Relaxed surfaces of CoNi4Te8 (P-3m1)

Miller indices refer to the conventional cell with roughly a = 7.8 Å, c = 5.4 Å. A slab's termination, or an adsorbate's site, needn't be the most stable one. Unless it was free, the lattice is the bulk crystal's, which may come from another functional.

A (0001) slab with Cl added as an adsorbate (1 Cl, 4 Co, 16 Ni and 32 Te atoms), relaxed in r2SCAN with the first 35 atoms held:
53
Lattice="7.7767 0 0 0 13.4697 0 0 0 25.1522" pbc="T T F"
Ni 0 0.003 6.204
Te 1.898 1.101 7.218
Te 5.879 1.101 7.218
Te 0 11.278 7.215
Te 3.888 4.534 7.342
Te 1.985 7.828 7.337
Te 5.792 7.828 7.337
Te 3.888 11.202 7.316
Te 0 4.51 7.359
Ni 1.953 3.365 8.609
Ni 5.823 3.365 8.609
Ni 0 6.77 8.646
Ni 1.935 10.091 8.603
Ni 5.842 10.091 8.603
Ni 3.888 13.459 8.559
Co 3.888 6.734 8.685
Co 0 13.464 8.72
Te 3.888 2.221 9.834
Te 0 2.249 9.91
Te 1.945 5.617 9.928
Te 5.832 5.617 9.928
Te 0 9.003 9.85
Te 3.888 8.979 9.914
Te 1.956 12.338 9.893
Te 5.821 12.338 9.893
Ni 3.888 6.77 11.34
Ni 0 13.434 11.312
Te 1.944 1.118 12.725
Te 5.833 1.118 12.725
Te 3.888 4.486 12.742
Te 0 11.225 12.738
Te 0 4.514 12.818
Te 1.933 7.867 12.759
Te 5.844 7.867 12.759
Te 3.888 11.201 12.802
Co 0 0.003 13.975
Ni 1.933 3.368 14.032
Ni 5.844 3.367 14.032
Co 3.889 6.736 14.015
Ni 1.953 10.118 14.038
Ni 5.823 10.118 14.038
Ni 3.888 13.436 14.006
Ni 0 6.747 14.069
Te 0 2.205 15.304
Te 3.888 2.219 15.293
Te 0 9.009 15.333
Te 1.903 12.374 15.313
Te 5.874 12.374 15.313
Te 1.987 5.638 15.379
Te 5.79 5.638 15.378
Te 3.888 8.929 15.383
Ni 3.889 6.731 16.543
Cl 3.895 6.699 18.618

A (0001) slab (4 Co, 16 Ni and 32 Te atoms), relaxed in HSE06+D4 with the first 35 atoms held:
52
Lattice="7.7767 0 0 0 13.4697 0 0 0 25.1522" pbc="T T F"
Ni 0 0.003 6.204
Te 1.898 1.101 7.218
Te 5.879 1.101 7.218
Te 0 11.278 7.215
Te 3.888 4.534 7.342
Te 1.985 7.828 7.337
Te 5.792 7.828 7.337
Te 3.888 11.202 7.316
Te 0 4.51 7.359
Ni 1.953 3.365 8.609
Ni 5.823 3.365 8.609
Ni 0 6.77 8.646
Ni 1.935 10.091 8.603
Ni 5.842 10.091 8.603
Ni 3.888 13.459 8.559
Co 3.888 6.734 8.685
Co 0 13.464 8.72
Te 3.888 2.221 9.834
Te 0 2.249 9.91
Te 1.945 5.617 9.928
Te 5.832 5.617 9.928
Te 0 9.003 9.85
Te 3.888 8.979 9.914
Te 1.956 12.338 9.893
Te 5.821 12.338 9.893
Ni 3.888 6.77 11.34
Ni 0 13.434 11.312
Te 1.944 1.118 12.725
Te 5.833 1.118 12.725
Te 3.888 4.486 12.742
Te 0 11.225 12.738
Te 0 4.514 12.818
Te 1.933 7.867 12.759
Te 5.844 7.867 12.759
Te 3.888 11.201 12.802
Co 3.888 6.74 13.922
Co 0 -0.001 13.964
Ni 1.934 3.377 14.005
Ni 5.843 3.377 14.005
Ni 1.956 10.114 14.012
Ni 5.82 10.114 14.012
Ni 3.888 13.431 13.969
Ni 0 6.74 14.054
Te 0 2.215 15.247
Te 3.888 2.228 15.222
Te 2.003 5.65 15.348
Te 5.773 5.65 15.348
Te 3.888 8.912 15.348
Te 0 8.998 15.26
Te 1.914 12.373 15.259
Te 5.863 12.373 15.259
Ni 3.888 6.741 16.424

A (0001) slab with Cl added as an adsorbate (1 Cl, 4 Co, 16 Ni and 32 Te atoms), relaxed in HSE06+D4 with the first 35 atoms held:
53
Lattice="7.7767 0 0 0 13.4697 0 0 0 25.1522" pbc="T T F"
Ni 0 0.003 6.204
Te 1.898 1.101 7.218
Te 5.879 1.101 7.218
Te 0 11.278 7.215
Te 3.888 4.534 7.342
Te 1.985 7.828 7.337
Te 5.792 7.828 7.337
Te 3.888 11.202 7.316
Te 0 4.51 7.359
Ni 1.953 3.365 8.609
Ni 5.823 3.365 8.609
Ni 0 6.77 8.646
Ni 1.935 10.091 8.603
Ni 5.842 10.091 8.603
Ni 3.888 13.459 8.559
Co 3.888 6.734 8.685
Co 0 13.464 8.72
Te 3.888 2.221 9.834
Te 0 2.249 9.91
Te 1.945 5.617 9.928
Te 5.832 5.617 9.928
Te 0 9.003 9.85
Te 3.888 8.979 9.914
Te 1.956 12.338 9.893
Te 5.821 12.338 9.893
Ni 3.888 6.77 11.34
Ni 0 13.434 11.312
Te 1.944 1.118 12.725
Te 5.833 1.118 12.725
Te 3.888 4.486 12.742
Te 0 11.225 12.738
Te 0 4.514 12.818
Te 1.933 7.867 12.759
Te 5.844 7.867 12.759
Te 3.888 11.201 12.802
Co 0 0.002 13.972
Ni 1.933 3.369 13.994
Ni 5.843 3.369 13.994
Ni 0 6.745 14.03
Co 3.888 6.736 13.981
Ni 1.953 10.116 14
Ni 5.824 10.116 14
Ni 3.888 13.433 13.968
Te 0 2.225 15.24
Te 3.888 2.219 15.219
Te 1.996 5.647 15.305
Te 5.78 5.648 15.306
Te 3.888 8.919 15.306
Te 0 9.004 15.253
Te 1.917 12.366 15.254
Te 5.86 12.366 15.254
Ni 3.888 6.739 16.486
Cl 3.889 6.7 18.551
